Relaxed structures: P63/mmc Mg(0001) on C2/c Ba2ZnO3(010)

17 cells of Mg(0001) on 2 of Ba2ZnO3(010), with [5-720] along [100]; the film is strained by +2.5% and −2.4% in the plane and +0.1% along its normal. The learned potential PET-MAD placed the film on the substrate, for up to three pairs of terminations. DFT then relaxed up to 6 Å on each side of the interface, with the rest of the substrate held and the rest of the film rigid, and the same atoms of each slab alone.

The interface (Ba64Mg85O96Zn32), relaxed in r2SCAN+rVV10:
277
Lattice="-11.6056 0 0 5.0438 -12.5339 0 0 0 50.4" pbc="T T F"
Ba -7.56 -4.405 7.436
Ba -1.758 -4.405 7.436
Ba -10.23 -1.862 7.434
Ba -4.428 -1.862 7.434
O -5.088 -4.543 7.754
O 0.715 -4.543 7.754
O -6.9 -1.726 7.754
O -1.097 -1.726 7.754
Ba -2.174 -11.554 8.393
Ba 3.629 -11.554 8.393
Ba -4.777 -7.25 8.394
Ba 1.026 -7.25 8.394
O -4.944 -12.214 8.598
O 0.859 -12.214 8.598
O -7.807 -6.588 8.598
O -2.005 -6.588 8.598
O -6.377 -9.403 8.834
O -0.575 -9.403 8.834
Zn -5.067 -10.541 9.647
Zn 0.736 -10.541 9.647
Zn -7.684 -8.26 9.646
Zn -1.881 -8.26 9.646
O -8.893 -3.137 9.56
O -3.09 -3.137 9.56
O -3.474 -9.402 9.678
O 2.329 -9.402 9.678
Zn -4.736 -4.232 9.658
Zn 1.067 -4.232 9.658
Zn -7.249 -2.035 9.659
Zn -1.446 -2.035 9.659
O -4.655 -5.886 10.705
O 1.148 -5.886 10.705
O -7.339 -0.382 10.707
O -1.536 -0.382 10.707
O -5.991 -3.131 10.771
O -0.188 -3.131 10.771
Ba -7.626 -5.358 10.898
Ba -1.823 -5.358 10.898
Ba -10.162 -0.909 10.899
Ba -4.359 -0.909 10.899
O -5.327 -10.901 11.626
O 0.476 -10.901 11.626
O -7.424 -7.901 11.625
O -1.621 -7.901 11.625
Ba -2.166 -10.589 11.952
Ba 3.637 -10.589 11.952
Ba -4.776 -8.211 11.953
Ba 1.027 -8.211 11.953
Ba -4.72 -4.353 13.017
Ba 1.083 -4.353 13.017
Ba -7.265 -1.914 13.017
Ba -1.462 -1.914 13.017
O -7.923 -4.601 13.404
O -2.12 -4.601 13.404
O -9.865 -1.666 13.404
O -4.062 -1.666 13.404
O -2.055 -12.103 14.224
O 3.748 -12.103 14.224
Ba -5.103 -11.591 14.166
Ba 0.7 -11.591 14.166
Ba -7.642 -7.21 14.166
Ba -1.839 -7.21 14.166
O -4.886 -6.698 14.224
O 0.917 -6.698 14.224
O -3.471 -9.4 14.266
O 2.332 -9.4 14.266
Zn -7.632 -4.22 15.32
Zn -1.829 -4.22 15.32
O -5.992 -3.134 15.31
O -0.19 -3.134 15.31
Zn -10.156 -2.047 15.32
Zn -4.353 -2.047 15.32
Zn -2.209 -10.487 15.365
Zn 3.594 -10.487 15.365
O -6.372 -9.4 15.376
O -0.569 -9.4 15.376
Zn -4.733 -8.314 15.365
Zn 1.07 -8.314 15.365
O -8.894 -3.134 16.419
O -3.091 -3.134 16.419
O -7.478 -5.836 16.461
O -1.676 -5.836 16.461
Ba -4.723 -5.324 16.519
Ba 1.08 -5.324 16.519
Ba -7.262 -0.943 16.519
Ba -1.459 -0.943 16.519
O -10.309 -0.431 16.461
O -4.507 -0.431 16.461
O -2.5 -10.868 17.281
O 3.303 -10.868 17.281
O -4.442 -7.933 17.281
O 1.361 -7.933 17.281
Ba -5.099 -10.62 17.668
Ba 0.703 -10.62 17.668
Ba -7.645 -8.181 17.668
Ba -1.842 -8.181 17.668
Ba -7.621 -4.353 18.681
Ba -1.818 -4.353 18.681
Ba -10.167 -1.914 18.681
Ba -4.364 -1.914 18.681
O -5.022 -4.601 19.068
O 0.781 -4.601 19.068
O -6.963 -1.666 19.068
O -1.161 -1.666 19.068
Ba -2.201 -11.591 19.83
Ba 3.602 -11.591 19.83
Ba -4.74 -7.21 19.83
Ba 1.063 -7.21 19.83
O -4.957 -12.103 19.889
O 0.846 -12.103 19.889
O -6.372 -9.4 19.93
O -0.569 -9.4 19.93
O -7.787 -6.698 19.889
O -1.985 -6.698 19.889
Zn -5.11 -10.487 21.03
Zn 0.693 -10.487 21.03
O -3.471 -9.4 21.04
O 2.332 -9.4 21.04
Zn -7.634 -8.314 21.03
Zn -1.831 -8.314 21.03
Zn -4.731 -4.22 20.984
Zn 1.072 -4.22 20.984
O -8.894 -3.134 20.974
O -3.091 -3.134 20.974
Zn -7.255 -2.047 20.984
Zn -1.452 -2.047 20.984
O -4.577 -5.836 22.125
O 1.226 -5.836 22.125
O -5.992 -3.134 22.084
O -0.19 -3.134 22.084
O -7.408 -0.431 22.125
O -1.605 -0.431 22.125
Ba -7.624 -5.324 22.183
Ba -1.822 -5.324 22.183
Ba -10.164 -0.943 22.183
Ba -4.361 -0.943 22.183
O -5.401 -10.868 22.945
O 0.402 -10.868 22.945
O -7.343 -7.933 22.945
O -1.54 -7.933 22.945
Ba -2.198 -10.62 23.332
Ba 3.605 -10.62 23.332
Ba -4.743 -8.181 23.332
Ba 1.06 -8.181 23.332
Ba -4.691 -4.329 24.397
Ba 1.109 -4.33 24.404
Ba -7.29 -1.939 24.399
Ba -1.487 -1.939 24.402
O -7.843 -4.63 24.724
O -2.034 -4.634 24.729
O -9.947 -1.638 24.725
O -4.14 -1.636 24.725
Ba -5.1 -11.619 25.466
Ba 0.701 -11.619 25.471
Ba -7.64 -7.184 25.465
Ba -1.831 -7.186 25.472
O -2.128 -12.159 25.648
O -3.462 -9.404 25.585
O 2.331 -9.4 25.598
O -4.809 -6.645 25.64
O 3.668 -12.158 25.653
O 0.997 -6.648 25.663
O -5.988 -3.137 26.645
Zn -2.21 -10.504 26.699
Zn 3.593 -10.5 26.699
Zn -4.723 -8.303 26.686
Zn 1.078 -8.305 26.713
Zn -7.586 -4.271 26.691
Zn -1.779 -4.278 26.699
O -0.185 -3.14 26.655
Zn -10.2 -1.996 26.695
Zn -4.394 -1.997 26.694
O -6.367 -9.402 26.768
O -0.565 -9.405 26.801
O -8.89 -3.131 27.517
O -3.086 -3.135 27.517
O -7.457 -5.919 27.745
O -10.34 -0.347 27.748
O -1.649 -5.927 27.755
O -4.523 -0.349 27.75
Ba -4.697 -5.312 27.982
Ba 1.107 -5.313 27.999
Ba -7.279 -0.959 27.987
Ba -1.477 -0.959 27.992
O -2.552 -10.835 28.603
O 3.276 -10.812 28.613
O -4.394 -7.979 28.588
O 1.415 -7.991 28.63
Ba -5.043 -10.665 28.9
Ba 0.777 -10.669 28.917
Ba -7.687 -8.131 28.901
Ba -1.912 -8.147 28.915
Mg -2.557 -11.801 32.345
Mg 1.399 -8.133 32.289
Mg 3.662 -10.359 32.375
Mg -3.968 -6.673 32.436
Mg -3.095 -3.721 32.41
Mg -8.466 -2.232 32.437
Mg -5.344 -1.493 32.425
Mg -0.843 -5.929 32.471
Mg -9.329 -5.19 32.48
Mg -6.214 -4.457 32.452
Mg 0.022 -2.977 32.465
Mg -2.245 -0.766 32.496
Mg -10.721 -0.03 32.5
Mg -4.829 -9.602 32.594
Mg -1.706 -8.877 32.638
Mg -7.085 -7.407 32.614
Mg 0.537 -11.083 32.651
Mg 4.18 -12.102 35.08
Mg -4.29 -11.379 35.099
Mg -1.21 -10.639 35.136
Mg 1.945 -9.875 35.088
Mg -6.574 -9.167 35.13
Mg -3.459 -8.402 35.132
Mg -0.302 -7.68 35.096
Mg 2.766 -6.936 35.101
Mg -5.693 -6.199 35.103
Mg -2.581 -5.47 35.077
Mg 0.529 -4.726 35.094
Mg -7.951 -3.994 35.077
Mg -4.834 -3.257 35.069
Mg -1.721 -2.526 35.083
Mg -10.207 -1.788 35.084
Mg -7.089 -1.044 35.063
Mg -3.975 -0.32 35.119
Mg -2.566 -11.802 37.66
Mg 0.551 -11.064 37.66
Mg 3.668 -10.327 37.66
Mg -4.821 -9.59 37.66
Mg -1.704 -8.853 37.66
Mg 1.412 -8.115 37.66
Mg -7.077 -7.378 37.66
Mg -3.96 -6.641 37.66
Mg -0.843 -5.903 37.66
Mg -9.332 -5.166 37.66
Mg -6.215 -4.429 37.66
Mg -3.099 -3.692 37.66
Mg 0.018 -2.954 37.66
Mg -8.471 -2.217 37.66
Mg -5.354 -1.48 37.66
Mg -2.237 -0.742 37.66
Mg -10.726 -0.005 37.66
Mg 4.178 -12.088 40.255
Mg -4.311 -11.351 40.255
Mg -1.194 -10.614 40.255
Mg 1.923 -9.876 40.255
Mg -6.566 -9.139 40.255
Mg -3.449 -8.402 40.255
Mg -0.333 -7.665 40.255
Mg 2.784 -6.927 40.255
Mg -5.705 -6.19 40.255
Mg -2.588 -5.453 40.255
Mg 0.529 -4.715 40.255
Mg -7.96 -3.978 40.255
Mg -4.844 -3.241 40.255
Mg -1.727 -2.504 40.255
Mg -10.216 -1.766 40.255
Mg -7.099 -1.029 40.255
Mg -3.982 -0.292 40.255
Mg -2.566 -11.8 42.869
Mg 0.551 -11.063 42.869
Mg 3.668 -10.326 42.869
Mg -4.821 -9.588 42.869
Mg -1.705 -8.851 42.869
Mg 1.412 -8.114 42.869
Mg -7.077 -7.377 42.869
Mg -3.96 -6.639 42.869
Mg -0.843 -5.902 42.869
Mg -9.332 -5.165 42.869
Mg -6.216 -4.428 42.869
Mg -3.099 -3.69 42.869
Mg 0.018 -2.953 42.869
Mg -8.471 -2.216 42.869
Mg -5.354 -1.478 42.869
Mg -2.237 -0.741 42.869
Mg -10.726 -0.004 42.869

The strained slab of P63/mmc Mg(0001) alone (Mg85), relaxed in r2SCAN+rVV10:
85
Lattice="-11.6056 0 0 5.0438 -12.5339 0 0 0 24" pbc="T T F"
Mg -2.557 -11.82 6.797
Mg 0.556 -11.08 6.806
Mg 3.676 -10.343 6.797
Mg -4.814 -9.606 6.799
Mg -1.701 -8.868 6.804
Mg 1.423 -8.129 6.796
Mg -7.07 -7.394 6.802
Mg -3.953 -6.655 6.797
Mg -0.835 -5.919 6.793
Mg -9.325 -5.181 6.796
Mg -6.207 -4.444 6.795
Mg -3.09 -3.708 6.794
Mg 0.025 -2.971 6.797
Mg -8.462 -2.234 6.796
Mg -5.344 -1.498 6.795
Mg -2.23 -0.759 6.798
Mg -10.717 -0.021 6.794
Mg 4.197 -12.118 9.409
Mg -4.293 -11.381 9.408
Mg -1.181 -10.643 9.412
Mg 1.941 -9.907 9.408
Mg -6.552 -9.169 9.411
Mg -3.436 -8.431 9.413
Mg -0.315 -7.697 9.408
Mg 2.798 -6.955 9.411
Mg -5.688 -6.219 9.41
Mg -2.569 -5.484 9.407
Mg 0.544 -4.745 9.411
Mg -7.942 -4.009 9.409
Mg -4.823 -3.272 9.408
Mg -1.709 -2.534 9.409
Mg -10.198 -1.796 9.41
Mg -7.08 -1.06 9.408
Mg -3.965 -0.322 9.411
Mg -2.558 -11.822 11.999
Mg 0.559 -11.085 11.999
Mg 3.676 -10.348 11.999
Mg -4.813 -9.611 11.999
Mg -1.697 -8.873 11.999
Mg 1.42 -8.136 11.999
Mg -7.069 -7.399 11.999
Mg -3.952 -6.662 11.999
Mg -0.835 -5.924 11.999
Mg -9.324 -5.187 11.999
Mg -6.208 -4.45 11.999
Mg -3.091 -3.712 11.999
Mg 0.026 -2.975 11.999
Mg -8.463 -2.238 11.999
Mg -5.346 -1.5 11.999
Mg -2.23 -0.763 11.999
Mg -10.719 -0.026 11.999
Mg 4.186 -12.109 14.593
Mg -4.303 -11.372 14.593
Mg -1.186 -10.634 14.593
Mg 1.931 -9.897 14.593
Mg -6.558 -9.16 14.593
Mg -3.442 -8.423 14.593
Mg -0.325 -7.685 14.593
Mg 2.792 -6.948 14.593
Mg -5.697 -6.211 14.593
Mg -2.58 -5.474 14.593
Mg 0.536 -4.736 14.593
Mg -7.952 -3.999 14.593
Mg -4.836 -3.262 14.593
Mg -1.719 -2.524 14.593
Mg -10.208 -1.787 14.593
Mg -7.091 -1.05 14.593
Mg -3.974 -0.313 14.593
Mg -2.558 -11.821 17.207
Mg 0.559 -11.084 17.207
Mg 3.675 -10.347 17.207
Mg -4.814 -9.609 17.207
Mg -1.697 -8.872 17.207
Mg 1.42 -8.135 17.207
Mg -7.069 -7.397 17.207
Mg -3.952 -6.66 17.207
Mg -0.836 -5.923 17.207
Mg -9.324 -5.186 17.207
Mg -6.208 -4.448 17.207
Mg -3.091 -3.711 17.207
Mg 0.026 -2.974 17.207
Mg -8.463 -2.236 17.207
Mg -5.346 -1.499 17.207
Mg -2.23 -0.762 17.207
Mg -10.719 -0.025 17.207
